Relaxed point defects in Ga2Se3 (Cc)

Each is one defect in a periodic cell, named by the atoms that it adds and removes. Nearby atoms may have rearranged, and its site needn't be the most stable one. Unless it was free, the lattice is the bulk crystal's, which may come from another functional.

Fe in place of one Ga atom (FeGa19Se30, charge -1, atomic moments summing to 3.6 μB), relaxed in r2SCAN:
50
Lattice="8.8413 0 -6.3762 7.9767 5.9145 6.3186 7.9767 -5.9145 6.3186" pbc="T T T"
Se 9.068 0.904 -3.963
Ga 7.786 -0.976 -3.188
Se 4.547 1.03 -0.859
Se 11.291 1.031 -0.936
Se 14.775 -0.922 -0.766
Se 11.26 -2.87 -0.733
Se 8.043 -0.926 -0.732
Se 14.677 3.023 -0.741
Ga 13.638 -2.992 -0.033
Ga 6.72 1.009 -0.007
Ga 13.45 1.01 -0.043
Ga 10.296 2.947 -0.016
Se 10.243 -1.019 2.232
Se 3.494 -1.026 2.294
Se 16.946 -1.028 2.272
Se 13.581 4.882 2.268
Se 13.614 -3.008 2.431
Se 6.994 0.917 2.438
Se 13.73 0.922 2.401
Se 10.248 2.869 2.43
Se 16.966 2.896 2.417
Se 6.889 -3.025 2.477
Ga 15.99 -2.998 3.142
Ga 12.397 -1.008 3.136
Ga 19.12 -1.009 3.121
Ga 19.317 2.961 3.141
Ga 9.263 -2.927 3.199
Ga 5.661 -1.014 3.172
Ga 5.869 2.974 3.185
Ga 12.597 2.962 3.165
Se 15.883 1.028 5.441
Se 22.583 1.012 5.427
Se 9.148 0.978 5.479
Se 9.2 -2.891 5.613
Se 15.911 -2.892 5.604
Se 12.691 -0.898 5.576
Se 19.405 -0.917 5.564
Se 12.533 3.028 5.62
Se 9.326 4.964 5.573
Fe 7.977 -4.907 6.284
Ga 11.524 -2.932 6.312
Ga 11.327 1.002 6.321
Ga 18.06 1.01 6.299
Ga 8.216 2.962 6.333
Ga 14.891 2.953 6.347
Se 14.847 -1.034 8.58
Se 18.332 0.915 8.731
Se 11.494 -3.016 8.775
Se 11.622 0.918 8.764
Ga 17.01 -1.026 9.495

Fe in place of one Ga atom (FeGa19Se30, charge +1, atomic moments summing to 3.8 μB), loosely relaxed in r2SCAN:
50
Lattice="8.8413 0 -6.3762 7.9767 5.9145 6.3186 7.9767 -5.9145 6.3186" pbc="T T T"
Se 9.083 0.93 -3.932
Ga 7.776 -1.005 -3.195
Se 4.544 1.005 -0.87
Se 11.267 0.987 -0.88
Se 8.05 -0.939 -0.756
Se 14.799 -0.922 -0.79
Se 11.297 -2.882 -0.73
Se 14.651 3.025 -0.735
Ga 13.652 -2.943 -0.01
Ga 6.728 1.002 -0.025
Ga 13.461 0.995 -0.038
Ga 10.286 2.949 -0.012
Se 3.46 -0.994 2.305
Se 10.217 -0.988 2.275
Se 16.949 -1.006 2.268
Se 13.573 4.887 2.263
Se 13.59 -3.03 2.433
Se 7.003 0.928 2.419
Se 13.734 0.931 2.403
Se 10.224 2.882 2.443
Se 16.967 2.883 2.428
Se 6.871 -3.01 2.452
Ga 9.229 -2.945 3.145
Ga 5.651 -0.987 3.143
Ga 12.4 -0.998 3.135
Ga 19.13 -1.004 3.121
Ga 19.332 2.96 3.13
Ga 15.951 -2.944 3.152
Ga 5.863 2.961 3.179
Ga 12.58 2.961 3.17
Se 15.887 0.994 5.442
Se 22.726 1.078 5.405
Se 9.165 0.948 5.481
Se 9.173 -2.866 5.592
Se 15.899 -2.87 5.604
Se 12.695 -0.936 5.574
Se 19.425 -0.926 5.566
Se 12.53 3.034 5.621
Se 9.276 4.955 5.58
Fe 8.055 -4.916 6.34
Ga 11.526 -2.965 6.322
Ga 11.367 0.986 6.318
Ga 18.073 1 6.289
Ga 14.894 2.937 6.32
Ga 8.168 2.904 6.358
Se 14.815 -1.005 8.612
Se 18.349 0.922 8.727
Se 11.479 -3.031 8.782
Se 11.634 0.919 8.758
Ga 17.003 -1.003 9.458

Fe in place of one Ga atom (FeGa19Se30, charge +3, atomic moments summing to 2.5 μB), loosely relaxed in r2SCAN:
50
Lattice="8.8413 0 -6.3762 7.9767 5.9145 6.3186 7.9767 -5.9145 6.3186" pbc="T T T"
Se 9.092 0.957 -3.927
Ga 7.791 -0.987 -3.185
Se 4.544 1.022 -0.917
Se 11.255 0.959 -0.865
Se 14.789 -0.944 -0.763
Se 14.64 3.05 -0.774
Se 11.266 -2.86 -0.726
Se 8.067 -0.946 -0.746
Ga 16.817 -4.897 -0.041
Ga 13.616 -2.984 -0.01
Ga 6.729 0.967 -0.011
Ga 13.467 1 -0.045
Ga 10.298 2.939 0.025
Se 3.469 -0.982 2.312
Se 10.198 -0.958 2.265
Se 16.959 -1.036 2.289
Se 13.58 4.949 2.267
Se 7.001 0.895 2.417
Se 13.759 0.933 2.393
Se 16.949 2.879 2.433
Se 6.858 -3.063 2.468
Se 13.606 -2.975 2.454
Se 10.257 2.877 2.479
Ga 9.221 -2.932 3.146
Ga 12.385 -0.961 3.142
Ga 19.171 -0.996 3.136
Ga 12.618 2.974 3.145
Ga 19.312 2.959 3.138
Fe 15.94 -2.933 3.16
Ga 5.665 -1.027 3.173
Ga 5.867 2.939 3.15
Se 15.89 1.012 5.395
Se 22.592 0.974 5.429
Se 9.146 0.964 5.489
Se 9.16 -2.862 5.605
Se 15.92 -2.894 5.598
Se 12.679 -0.919 5.58
Se 19.419 -0.934 5.573
Se 12.514 3.051 5.609
Se 9.292 4.984 5.584
Ga 11.508 -2.946 6.329
Ga 11.353 1 6.334
Ga 18.074 1.003 6.285
Ga 8.142 2.939 6.345
Ga 14.865 2.931 6.328
Se 14.906 -1.105 8.437
Se 18.351 0.947 8.721
Se 11.481 -3.044 8.787
Se 11.656 0.936 8.768
Ga 17.046 -0.995 9.465

Fe in place of one Ga atom (FeGa19Se30, charge -3, atomic moments summing to 2.2 μB), loosely relaxed in r2SCAN:
50
Lattice="8.8413 0 -6.3762 7.9767 5.9145 6.3186 7.9767 -5.9145 6.3186" pbc="T T T"
Se 9.156 0.99 -3.896
Ga 7.853 -0.93 -3.267
Se 4.593 1.039 -0.902
Se 11.309 1.027 -0.851
Se 11.326 -2.939 -0.792
Se 8.073 -0.896 -0.792
Se 14.789 -0.919 -0.782
Se 14.706 3.015 -0.748
Ga 16.807 -4.914 0.049
Ga 13.48 1.003 -0.009
Ga 6.776 1.082 -0.039
Ga 13.661 -2.968 0.066
Ga 10.234 2.929 0.083
Se 16.895 -0.767 2.069
Se 13.621 4.893 2.23
Se 10.243 -1.013 2.289
Se 3.465 -0.943 2.355
Se 7.014 0.913 2.431
Se 13.765 0.94 2.428
Se 16.994 2.903 2.417
Se 6.913 -2.991 2.456
Se 13.733 -2.966 2.464
Se 10.266 2.894 2.528
Ga 19.423 2.901 3.049
Ga 12.444 -1.051 3.123
Ga 9.265 -2.94 3.199
Fe 16.116 -2.823 3.152
Ga 5.647 -0.985 3.164
Ga 5.87 2.958 3.165
Ga 12.64 2.984 3.164
Ga 18.359 -1.909 3.403
Se 15.91 1.043 5.423
Se 9.246 1.065 5.408
Se 22.65 1.074 5.377
Se 19.349 -0.986 5.53
Se 9.202 -2.881 5.644
Se 15.943 -2.877 5.584
Se 12.658 -0.891 5.577
Se 12.607 3.036 5.6
Se 9.316 5.002 5.585
Ga 11.572 -2.957 6.342
Ga 18.103 0.961 6.252
Ga 14.952 2.991 6.316
Ga 11.361 1.035 6.444
Ga 8.227 2.942 6.36
Se 14.84 -0.993 8.658
Se 18.352 0.927 8.719
Se 11.538 -3.101 8.752
Se 11.674 0.923 8.775
Ga 17.024 -0.997 9.485

Fe in place of one Ga atom (FeGa19Se30, charge -2, atomic moments summing to 2.8 μB), loosely relaxed in r2SCAN:
50
Lattice="8.8413 0 -6.3762 7.9767 5.9145 6.3186 7.9767 -5.9145 6.3186" pbc="T T T"
Se 9.116 0.935 -3.92
Ga 7.828 -0.975 -3.239
Se 11.3 1.026 -0.895
Se 11.268 -2.908 -0.758
Se 8.039 -0.903 -0.772
Se 14.779 -0.937 -0.758
Se 4.544 1.013 -0.83
Se 14.674 3.015 -0.744
Ga 16.8 -4.938 0.018
Ga 13.461 0.994 -0.026
Ga 6.754 1.088 -0.014
Ga 10.233 2.954 -0.04
Ga 13.621 -2.986 0.065
Se 13.604 4.878 2.246
Se 3.482 -1.014 2.304
Se 10.176 -1.014 2.289
Se 16.921 -1.015 2.263
Se 13.716 0.901 2.412
Se 16.961 2.848 2.402
Se 10.253 2.889 2.43
Se 6.869 -3.015 2.451
Se 13.634 -3.02 2.461
Se 6.993 0.907 2.453
Fe 15.938 -2.989 3.147
Ga 12.377 -1.078 3.111
Ga 19.051 -0.948 3.075
Ga 12.609 2.957 3.137
Ga 19.317 2.952 3.115
Ga 9.225 -2.953 3.196
Ga 5.646 -1.004 3.193
Ga 5.865 2.953 3.174
Se 9.191 1.024 5.414
Se 15.88 1.018 5.438
Se 22.63 1.054 5.383
Se 19.407 -0.921 5.545
Se 9.175 -2.898 5.642
Se 15.914 -2.877 5.557
Se 12.655 -0.926 5.578
Se 12.559 3.024 5.595
Se 9.317 4.976 5.574
Ga 11.345 1.004 6.32
Ga 18.064 0.981 6.278
Ga 8.197 2.936 6.335
Ga 14.924 2.976 6.313
Ga 11.533 -2.965 6.359
Se 14.83 -1.016 8.625
Se 18.336 0.922 8.732
Se 11.665 0.952 8.747
Se 11.489 -2.99 8.804
Ga 17.013 -1.022 9.464

Fe in place of one Ga atom (FeGa19Se30, atomic moments summing to 4.4 μB), relaxed in r2SCAN:
50
Lattice="8.8413 0 -6.3762 7.9767 5.9145 6.3186 7.9767 -5.9145 6.3186" pbc="T T T"
Se 9.075 0.925 -3.945
Ga 7.777 -1.01 -3.194
Se 4.55 1.019 -0.876
Se 11.287 1.026 -0.91
Se 8.056 -0.927 -0.75
Se 14.783 -0.923 -0.772
Se 11.279 -2.876 -0.737
Se 14.663 3.03 -0.748
Ga 16.806 -4.907 -0.057
Ga 13.639 -2.968 -0.027
Ga 6.723 1.006 -0.011
Ga 13.452 1.007 -0.037
Ga 10.312 2.955 0.002
Se 16.951 -1.072 2.304
Se 3.481 -1.014 2.297
Se 10.196 -1.013 2.267
Se 13.582 4.891 2.253
Se 13.598 -2.994 2.414
Se 7.003 0.913 2.43
Se 13.731 0.916 2.405
Se 10.247 2.892 2.447
Se 16.959 2.871 2.42
Se 6.865 -3.032 2.456
Ga 12.368 -0.999 3.131
Ga 19.149 -1.004 3.131
Ga 19.318 2.965 3.132
Fe 15.92 -2.969 3.163
Ga 9.223 -2.944 3.175
Ga 5.656 -1.009 3.162
Ga 5.886 2.966 3.176
Ga 12.606 2.963 3.161
Se 9.16 1.017 5.444
Se 15.89 1.003 5.444
Se 22.612 1.024 5.389
Se 9.182 -2.881 5.629
Se 15.942 -2.917 5.584
Se 12.669 -0.919 5.574
Se 19.412 -0.91 5.568
Se 12.544 3.027 5.613
Se 9.31 4.996 5.593
Ga 11.546 -2.962 6.334
Ga 11.33 1.004 6.312
Ga 18.064 1.014 6.299
Ga 8.18 2.949 6.343
Ga 14.905 2.946 6.321
Se 14.839 -1.024 8.576
Se 18.34 0.925 8.743
Se 11.496 -3.027 8.788
Se 11.622 0.925 8.754
Ga 17.001 -1.008 9.472

Fe in place of one Ga atom (FeGa19Se30, charge +2, atomic moments summing to 3.1 μB), loosely relaxed in r2SCAN:
50
Lattice="8.8413 0 -6.3762 7.9767 5.9145 6.3186 7.9767 -5.9145 6.3186" pbc="T T T"
Se 9.084 0.947 -3.912
Ga 7.77 -0.998 -3.173
Se 4.54 1.047 -0.953
Se 11.251 0.992 -0.877
Se 14.787 -0.931 -0.789
Se 14.648 3.042 -0.759
Se 11.275 -2.877 -0.727
Se 8.051 -0.928 -0.738
Ga 13.452 0.996 -0.052
Ga 16.815 -4.907 -0.037
Ga 13.635 -2.973 -0.033
Ga 6.689 0.977 -0.013
Ga 10.3 2.944 0.033
Se 13.59 4.901 2.229
Se 3.466 -1.014 2.291
Se 10.178 -0.959 2.301
Se 16.967 -1.047 2.274
Se 13.634 -2.975 2.422
Se 7 0.898 2.407
Se 13.747 0.933 2.388
Se 16.937 2.868 2.442
Se 6.859 -3.05 2.455
Se 10.26 2.876 2.485
Ga 12.377 -0.975 3.12
Ga 19.174 -1.004 3.138
Ga 19.303 2.966 3.146
Ga 9.215 -2.931 3.161
Fe 15.948 -2.938 3.165
Ga 5.646 -1.016 3.15
Ga 5.88 2.938 3.164
Ga 12.623 2.972 3.166
Se 15.9 1.009 5.402
Se 22.617 1.001 5.411
Se 9.131 0.972 5.509
Se 9.167 -2.875 5.623
Se 15.921 -2.9 5.592
Se 12.669 -0.914 5.561
Se 19.417 -0.929 5.574
Se 12.524 3.043 5.622
Se 9.313 4.988 5.589
Ga 11.522 -2.956 6.332
Ga 11.344 1.003 6.328
Ga 18.073 1.003 6.3
Ga 14.88 2.933 6.327
Ga 8.155 2.955 6.359
Se 14.901 -1.092 8.479
Se 18.361 0.949 8.737
Se 11.493 -3.041 8.791
Se 11.636 0.935 8.765
Ga 17.053 -0.994 9.47

Zn in place of one Ga atom (Ga19Se30Zn, charge +1), relaxed in r2SCAN:
50
Lattice="8.8413 0 -6.3762 7.9767 5.9145 6.3186 7.9767 -5.9145 6.3186" pbc="T T T"
Se 11.333 0.992 -1.014
Se 4.571 1.042 -0.9
Se 8.073 -0.951 -0.778
Se 14.839 -0.941 -0.784
Se 14.684 3.029 -0.771
Se 11.392 -2.969 -0.735
Ga 13.473 1.008 -0.068
Ga 6.725 0.966 -0.014
Ga 10.372 2.895 -0.047
Se 14.933 -4.981 0.072
Ga 13.655 -2.837 0.159
Se 16.435 -4.945 1.998
Se 10.212 -0.957 2.125
Se 16.955 -1.004 2.193
Se 3.461 -0.987 2.288
Se 13.41 4.834 2.345
Se 6.995 0.917 2.432
Se 13.739 0.942 2.384
Se 10.183 2.799 2.385
Se 16.969 2.909 2.378
Se 6.889 -3.03 2.471
Se 13.473 -2.907 2.568
Ga 9.282 -2.877 3.085
Ga 5.645 -1.006 3.131
Ga 19.121 -1.013 3.111
Ga 5.856 2.977 3.146
Ga 19.335 2.98 3.118
Ga 15.817 -2.75 3.221
Ga 12.296 -0.854 3.16
Ga 12.497 2.875 3.2
Ga 15.585 4.764 3.158
Se 15.944 1.018 5.378
Se 9.278 -2.735 5.513
Se 19.446 -0.945 5.54
Se 9.184 0.958 5.49
Se 9.51 4.838 5.466
Se 15.963 -2.936 5.618
Se 12.726 -0.846 5.571
Se 12.551 2.999 5.65
Zn 8.488 -4.913 5.88
Ga 11.608 -2.898 6.277
Ga 18.09 0.959 6.294
Ga 8.213 2.939 6.286
Ga 14.912 2.896 6.325
Ga 11.345 1 6.376
Se 14.807 -0.972 8.628
Se 11.474 -3.019 8.727
Se 18.343 0.921 8.714
Se 11.629 0.924 8.81
Ga 17.018 -1.056 9.396

Zn in place of one Ga atom (Ga19Se30Zn, atomic moments summing to 0.7 μB), relaxed in r2SCAN:
50
Lattice="8.8413 0 -6.3762 7.9767 5.9145 6.3186 7.9767 -5.9145 6.3186" pbc="T T T"
Se 9.104 0.899 -3.918
Ga 7.793 -0.998 -3.182
Se 4.548 1.018 -0.885
Se 11.291 1.039 -0.94
Se 14.786 -0.92 -0.764
Se 14.669 3.032 -0.758
Se 11.254 -2.867 -0.748
Se 8.036 -0.943 -0.725
Zn 16.816 -4.931 -0.045
Ga 13.605 -2.951 -0.009
Ga 6.718 1.004 -0.012
Ga 13.446 1.014 -0.033
Ga 10.294 2.948 -0.006
Se 10.238 -1.028 2.216
Se 3.501 -1.025 2.29
Se 16.939 -1.031 2.274
Se 13.595 4.895 2.265
Se 13.607 -3.045 2.44
Se 7.004 0.92 2.428
Se 13.742 0.918 2.401
Se 10.244 2.874 2.438
Se 16.957 2.877 2.404
Se 6.888 -3.033 2.499
Ga 15.986 -2.997 3.147
Ga 12.393 -1.013 3.123
Ga 19.12 -1.017 3.113
Ga 12.599 2.961 3.149
Ga 19.309 2.961 3.117
Ga 9.268 -2.929 3.209
Ga 5.664 -1.001 3.168
Ga 5.868 2.973 3.165
Se 22.603 1.09 5.307
Se 9.141 0.995 5.432
Se 15.879 1.006 5.439
Se 9.174 -2.856 5.623
Se 15.91 -2.888 5.603
Se 12.674 -0.931 5.562
Se 19.416 -0.906 5.559
Se 12.524 3.026 5.602
Se 9.332 4.971 5.576
Ga 11.506 -2.965 6.316
Ga 11.319 0.982 6.287
Ga 18.058 1.009 6.301
Ga 14.874 2.924 6.34
Ga 8.203 2.967 6.322
Se 14.847 -1.022 8.583
Se 11.597 0.914 8.725
Se 18.334 0.921 8.736
Se 11.487 -3.034 8.774
Ga 17.008 -1.015 9.496

Zn in place of one Ga atom (Ga19Se30Zn, charge -1), relaxed in r2SCAN:
50
Lattice="8.8413 0 -6.3762 7.9767 5.9145 6.3186 7.9767 -5.9145 6.3186" pbc="T T T"
Se 9.118 0.895 -3.932
Ga 7.801 -1.001 -3.228
Se 4.554 1.011 -0.853
Se 11.282 1.017 -0.902
Se 8.055 -0.918 -0.771
Se 14.781 -0.932 -0.771
Se 11.28 -2.902 -0.749
Se 14.664 3.01 -0.744
Ga 16.795 -4.933 -0.005
Ga 13.633 -2.97 0.017
Ga 6.746 1.035 -0.017
Ga 13.449 0.993 -0.034
Ga 10.254 2.942 -0.025
Se 16.955 -0.99 2.206
Se 13.591 4.873 2.242
Se 3.491 -1.029 2.289
Se 10.184 -1.016 2.285
Se 6.875 -3.027 2.444
Se 13.566 -3.041 2.424
Se 6.997 0.911 2.438
Se 13.719 0.896 2.405
Se 10.246 2.89 2.432
Se 16.967 2.857 2.41
Zn 15.963 -2.937 3.13
Ga 12.376 -1.054 3.11
Ga 19.07 -0.98 3.086
Ga 12.604 2.95 3.145
Ga 19.326 2.948 3.118
Ga 9.233 -2.962 3.18
Ga 5.658 -1.014 3.167
Ga 5.862 2.955 3.178
Se 9.182 1.026 5.41
Se 15.883 1.009 5.428
Se 22.618 1.041 5.391
Se 19.391 -0.934 5.544
Se 9.173 -2.91 5.628
Se 15.909 -2.895 5.61
Se 12.664 -0.939 5.566
Se 12.555 3.014 5.6
Se 9.306 4.985 5.585
Ga 11.534 -2.973 6.348
Ga 11.339 0.991 6.309
Ga 18.061 0.985 6.281
Ga 8.188 2.935 6.338
Ga 14.92 2.958 6.309
Se 14.817 -1.01 8.632
Se 11.638 0.923 8.743
Se 18.339 0.909 8.729
Se 11.483 -3.011 8.796
Ga 17 -1.017 9.467

Zn in place of one Ga atom (Ga19Se30Zn, charge +3), loosely relaxed in r2SCAN:
50
Lattice="8.8413 0 -6.3762 7.9767 5.9145 6.3186 7.9767 -5.9145 6.3186" pbc="T T T"
Se 9.152 0.801 -3.975
Ga 7.79 -1.085 -3.212
Se 11.269 1.148 -0.999
Se 11.242 -2.782 -0.789
Se 14.667 3.065 -0.781
Se 8.036 -0.942 -0.709
Se 14.79 -0.891 -0.709
Ga 13.582 -2.928 -0.059
Ga 13.424 1.042 -0.057
Ga 10.526 3.137 0.01
Ga 6.327 0.512 0.16
Se 10.13 -1.022 2.213
Se 13.42 -3.081 2.338
Se 3.508 -1.008 2.278
Se 13.588 4.893 2.291
Se 6.975 0.853 2.43
Se 13.711 0.895 2.375
Se 16.956 2.793 2.396
Se 10.269 2.866 2.413
Se 6.831 -3.092 2.543
Zn 15.719 -3.29 2.862
Ga 12.319 -1.012 3.068
Ga 5.857 2.95 3.149
Ga 19.304 2.97 3.076
Ga 9.187 -2.917 3.242
Se 16.886 -1.118 3.216
Ga 12.619 2.946 3.167
Ga 5.628 -1.061 3.258
Ga 19.354 -1.003 3.325
Se 22.647 1.128 5.229
Se 12.5 -4.793 5.26
Se 16.301 -2.24 5.255
Se 9.13 0.993 5.36
Se 12.643 -0.936 5.508
Se 15.945 0.999 5.512
Se 9.282 4.966 5.518
Se 12.536 2.99 5.613
Se 9.12 -2.861 5.706
Se 19.744 -0.743 5.718
Ga 11.298 0.96 6.246
Ga 7.968 -4.963 6.307
Ga 11.491 -2.928 6.333
Ga 8.172 2.921 6.314
Ga 18.181 1.085 6.36
Ga 14.871 2.911 6.387
Se 14.948 -1.248 8.25
Se 11.589 0.911 8.693
Se 11.464 -3.059 8.788
Se 18.32 0.95 8.798
Ga 17.01 -1.034 9.411

Zn in place of one Ga atom (Ga19Se30Zn, charge +2, atomic moments summing to 0.6 μB), relaxed in r2SCAN:
50
Lattice="8.8413 0 -6.3762 7.9767 5.9145 6.3186 7.9767 -5.9145 6.3186" pbc="T T T"
Se 9.165 0.789 -3.967
Ga 7.784 -1.08 -3.208
Se 11.271 1.12 -0.975
Se 11.259 -2.792 -0.786
Se 14.659 3.046 -0.776
Se 8.036 -0.919 -0.706
Se 14.793 -0.911 -0.705
Ga 13.425 1.021 -0.056
Ga 13.598 -2.942 -0.043
Ga 10.507 3.133 -0.038
Ga 6.336 0.531 0.177
Se 10.131 -1.003 2.249
Se 3.514 -1.015 2.291
Se 13.583 4.903 2.296
Se 13.429 -3.076 2.35
Se 6.974 0.843 2.447
Se 13.714 0.895 2.377
Se 16.954 2.804 2.397
Se 10.257 2.873 2.376
Se 6.837 -3.095 2.525
Zn 15.728 -3.32 2.926
Se 16.891 -1.103 3.143
Ga 12.324 -1.013 3.074
Ga 12.604 2.946 3.139
Ga 19.305 2.965 3.085
Ga 9.199 -2.927 3.211
Ga 5.855 2.937 3.158
Ga 5.638 -1.079 3.264
Ga 19.338 -0.99 3.287
Se 16.289 -2.243 5.188
Se 12.52 -4.766 5.265
Se 22.65 1.099 5.286
Se 9.126 0.976 5.415
Se 12.656 -0.923 5.518
Se 15.936 1.042 5.487
Se 9.293 4.962 5.522
Se 12.533 3.001 5.595
Se 9.135 -2.878 5.68
Se 19.71 -0.75 5.682
Ga 7.977 -4.963 6.317
Ga 11.495 -2.907 6.34
Ga 11.304 0.975 6.255
Ga 18.163 1.084 6.339
Ga 8.171 2.924 6.309
Ga 14.872 2.94 6.386
Se 14.908 -1.222 8.317
Se 11.613 0.926 8.702
Se 11.461 -3.057 8.786
Se 18.312 0.933 8.777
Ga 16.996 -1.043 9.409

As in place of one Se atom (AsGa20Se29, charge +1), loosely relaxed in r2SCAN:
50
Lattice="8.8413 0 -6.3762 7.9767 5.9145 6.3186 7.9767 -5.9145 6.3186" pbc="T T T"
Se 9.053 1.077 -3.795
Ga 7.783 -0.924 -3.175
Se 11.276 1.045 -0.898
Se 14.677 3.101 -0.879
Se 4.512 0.981 -0.846
Se 11.262 -2.847 -0.737
Se 8.044 -0.93 -0.728
Se 14.775 -0.929 -0.748
Ga 13.471 1.053 -0.098
Ga 16.752 -4.802 0.044
Ga 13.602 -2.922 0.042
Ga 6.651 0.913 0.084
Ga 10.38 2.958 0.115
Se 10.157 -1.02 2.223
Se 13.615 4.9 2.214
Se 3.465 -1.034 2.292
Se 16.951 -0.948 2.295
Se 13.755 0.934 2.358
Se 16.953 2.972 2.387
Se 6.865 -3.133 2.479
Se 13.537 -2.969 2.502
Se 7.012 0.742 2.49
Se 10.357 2.832 2.547
Ga 12.325 -0.933 3.089
Ga 5.88 2.794 3.056
Ga 19.305 2.952 3.13
Ga 9.212 -2.946 3.181
Ga 5.606 -1.124 3.205
Ga 19.131 -0.997 3.155
Ga 12.715 2.985 3.208
Ga 15.835 -2.731 3.323
Se 15.929 1.031 5.365
Se 12.618 -0.906 5.527
Se 9.147 1.022 5.498
Se 22.568 1.052 5.493
Se 9.169 5.06 5.483
Se 9.157 -2.839 5.63
Se 19.448 -0.916 5.591
Se 12.57 3.032 5.643
As 15.934 -2.944 5.953
Ga 11.515 -2.965 6.294
Ga 11.328 1.021 6.339
Ga 18.096 1.02 6.258
Ga 14.914 2.912 6.349
Ga 8.169 2.987 6.313
Se 15.102 -1.482 7.893
Se 11.498 -3.008 8.748
Se 18.355 0.935 8.703
Se 11.642 0.91 8.777
Ga 17.119 -1.048 9.35

As in place of one Se atom (AsGa20Se29, charge +3), loosely relaxed in r2SCAN:
50
Lattice="8.8413 0 -6.3762 7.9767 5.9145 6.3186 7.9767 -5.9145 6.3186" pbc="T T T"
Se 9.116 0.755 -3.89
Ga 7.664 -1.104 -3.03
Se 11.235 1 -0.987
Se 4.573 0.986 -0.876
Se 11.323 -2.856 -0.751
Se 14.782 -0.944 -0.77
Se 14.626 2.987 -0.759
Se 8.08 -0.968 -0.662
Ga 13.675 -3.003 -0.089
Ga 13.375 0.947 -0.07
Ga 10.281 2.929 -0.081
Ga 6.695 0.963 0.099
As 17.095 0.255 1.867
Se 13.622 4.812 2.197
Se 10.138 -0.967 2.34
Se 3.531 -0.925 2.256
Se 13.458 -3.002 2.357
Se 13.673 0.919 2.374
Se 17.189 2.725 2.376
Se 10.203 2.881 2.399
Se 6.881 -3.025 2.475
Se 6.99 0.981 2.506
Ga 19.223 -0.671 3.018
Ga 12.534 2.939 3.132
Ga 5.772 3.027 3.15
Ga 19.607 2.999 3.149
Ga 9.222 -2.951 3.188
Ga 5.694 -0.978 3.155
Ga 12.312 -0.941 3.164
Ga 15.484 -3.635 3.369
Se 15.914 1.011 5.377
Se 19.329 -0.899 5.468
Se 22.585 0.905 5.478
Se 9.34 4.904 5.543
Se 15.836 -2.887 5.603
Se 12.722 -0.97 5.566
Se 12.521 3.05 5.587
Se 9.152 -2.96 5.665
Se 9.168 0.725 6.01
Ga 7.962 -5.01 6.305
Ga 11.528 -2.992 6.318
Ga 18.076 1.036 6.296
Ga 14.889 2.9 6.343
Ga 8.117 2.957 6.253
Ga 11.6 0.993 6.449
Se 14.834 -1.052 8.474
Se 18.344 0.929 8.737
Se 11.342 -2.88 8.756
Se 12.026 1.027 8.841
Ga 16.984 -1.001 9.394

As in place of one Se atom (AsGa20Se29, atomic moments summing to 0.6 μB), loosely relaxed in r2SCAN:
50
Lattice="8.8413 0 -6.3762 7.9767 5.9145 6.3186 7.9767 -5.9145 6.3186" pbc="T T T"
Se 9.103 0.981 -3.879
Ga 7.795 -0.968 -3.185
Se 11.261 1.024 -0.892
Se 14.766 -0.926 -0.776
Se 4.5 0.957 -0.843
Se 14.669 3.046 -0.788
Se 11.283 -2.881 -0.75
Se 8.05 -0.913 -0.743
Ga 13.439 1.021 -0.057
Ga 16.79 -4.874 0.002
Ga 13.632 -2.958 -0.009
Ga 6.679 1.006 0.022
Ga 10.29 2.962 0.036
Se 10.194 -1.026 2.248
Se 16.978 -1.011 2.198
Se 13.613 4.881 2.234
Se 3.483 -1.049 2.274
Se 13.58 -3.009 2.436
Se 13.755 0.907 2.385
Se 16.965 2.911 2.409
Se 6.881 -3.084 2.453
Se 7.001 0.834 2.46
Se 10.302 2.872 2.492
Ga 12.367 -0.994 3.107
Ga 19.124 -1.012 3.122
Ga 5.886 2.89 3.143
Ga 19.327 2.936 3.117
Ga 9.24 -2.966 3.161
Ga 15.921 -2.843 3.236
Ga 5.642 -1.064 3.162
Ga 12.652 2.957 3.164
Se 15.922 1.018 5.392
Se 22.608 1.023 5.426
Se 9.166 1.012 5.459
Se 9.167 -2.88 5.609
Se 12.65 -0.937 5.553
Se 19.437 -0.921 5.559
Se 12.571 3.01 5.61
Se 9.251 5.014 5.563
As 15.914 -2.916 5.712
Ga 11.524 -2.99 6.309
Ga 11.341 1 6.319
Ga 18.092 0.994 6.277
Ga 8.179 2.95 6.336
Ga 14.923 2.937 6.323
Se 14.967 -1.236 8.303
Se 18.367 0.91 8.722
Se 11.504 -3.027 8.768
Se 11.646 0.896 8.756
Ga 17.056 -1.027 9.44

As in place of one Se atom (AsGa20Se29, charge +2, atomic moments summing to 0.6 μB), loosely relaxed in r2SCAN:
50
Lattice="8.8413 0 -6.3762 7.9767 5.9145 6.3186 7.9767 -5.9145 6.3186" pbc="T T T"
Ga 7.664 -1.107 -3.193
Se 11.308 0.967 -0.977
Se 4.584 1.023 -0.892
Se 8.083 -0.962 -0.784
Se 14.84 -0.947 -0.799
Se 14.672 3.035 -0.763
Se 11.378 -2.94 -0.744
Ga 13.486 0.996 -0.071
Ga 10.334 2.917 -0.06
Se 14.929 -4.989 0.019
Ga 6.773 0.975 -0.034
Ga 13.658 -2.863 0.124
As 16.454 -4.954 2.012
Se 16.954 -0.964 2.197
Se 10.177 -0.926 2.21
Se 3.449 -0.964 2.299
Se 6.984 0.924 2.415
Se 13.722 0.953 2.376
Se 10.164 2.802 2.377
Se 16.963 2.865 2.389
Se 13.418 4.851 2.382
Se 6.864 -3.052 2.459
Se 13.482 -2.911 2.545
Ga 9.25 -2.915 3.038
Ga 5.648 -1.005 3.125
Ga 19.126 -1.005 3.1
Ga 19.325 2.977 3.11
Ga 15.867 -2.813 3.151
Ga 12.316 -0.874 3.155
Ga 12.483 2.889 3.197
Ga 5.851 2.975 3.155
Se 15.951 1.031 5.336
Se 9.203 0.972 5.445
Se 9.294 -2.793 5.51
Se 19.453 -0.952 5.528
Se 9.494 4.85 5.455
Se 15.944 -2.897 5.586
Se 12.736 -0.848 5.574
Se 12.541 3.016 5.651
Ga 8.55 -4.931 6.169
Ga 11.652 -2.903 6.306
Ga 18.103 0.96 6.257
Ga 8.188 2.905 6.315
Ga 14.903 2.902 6.312
Ga 11.354 1.006 6.374
Se 14.785 -0.971 8.617
Se 18.341 0.918 8.685
Se 11.459 -3.047 8.752
Se 11.633 0.929 8.802
Ga 17.002 -1.044 9.355
